Relaxed structures from a DFT study of the aqueous equilibrium [Au(H2O)2]⁺ + SO4²⁻ ⇌ [Au(SO4)(H2O)]⁻ + H2O; ligand, in any protonation state: sulfate

They can include metastable forms and fragments. Learned potentials proposed many of the starting structures.

A dissolved species (1 Au, 2 H, 5 O and 1 S atoms, charge -1, singlet), relaxed in B3LYP-D4 in a continuum of water:
9
pbc="F F F"
Au -0.079 -0.817 0.704
O -1.316 0.652 0.074
S -0.819 1.708 -0.968
O -1.957 2.625 -1.124
O 0.365 2.376 -0.405
O -0.501 0.997 -2.216
O 1.102 -2.365 1.453
H 1.196 -3.103 0.824
H 2.009 -2.073 1.657

A dissolved species (1 Au, 2 H, 5 O and 1 S atoms, charge -1, singlet), relaxed in B3LYP-D4 in a continuum of water:
9
pbc="F F F"
Au -0.964 0.152 -0.093
O 2.397 0.377 -0.851
S 2.079 0.226 0.578
O 2.995 0.99 1.436
O 0.68 0.879 0.833
O 1.996 -1.19 0.97
O -2.685 -0.562 -1.031
H -3.281 -1.025 -0.416
H -3.216 0.153 -1.427

A dissolved species with 12 outer waters (1 Au, 26 H, 17 O and 1 S atoms, charge -1, singlet), relaxed in B3LYP-D4 in a continuum of water:
45
pbc="F F F"
Au -2.124 -0.613 0.533
O 1.013 0.5 -0.037
S 0.903 -0.461 1.08
O 1.881 -0.183 2.136
O -0.483 -0.31 1.728
O 1.026 -1.849 0.581
O -3.744 -0.883 -0.706
H -3.759 -0.066 -1.302
H -3.501 -1.653 -1.313
O -0.223 -2.602 -1.916
H 0.035 -2.476 -0.983
H 0.287 -1.893 -2.368
O 4.561 -0.638 1.072
H 3.719 -0.435 1.524
H 4.285 -1.197 0.317
O 1.886 2.487 3.121
H 1.908 2.895 2.224
H 1.983 1.534 2.918
O -0.905 2.223 3.012
H 0.048 2.401 3.191
H -0.889 1.324 2.626
O 3.32 -2.168 -1.015
H 3.589 -3.085 -1.181
H 2.514 -2.23 -0.458
O 1.661 3.241 0.427
H 0.75 3.6 0.484
H 1.516 2.299 0.203
O -1.097 3.744 0.765
H -1.131 3.234 1.618
H -1.648 4.53 0.891
O -2.9 -2.788 -2.293
H -1.916 -2.734 -2.164
H -3.147 -3.688 -2.03
O -3.549 1.297 -2.149
H -3.544 1.132 -3.105
H -2.617 1.563 -1.922
O -1.048 2.06 -1.425
H -1.143 2.697 -0.68
H -0.437 1.386 -1.071
O -0.685 -3.86 1.589
H -1.559 -3.442 1.544
H -0.074 -3.162 1.275
O 1.58 -0.541 -2.619
H 1.343 -0.072 -1.793
H 2.315 -1.118 -2.328
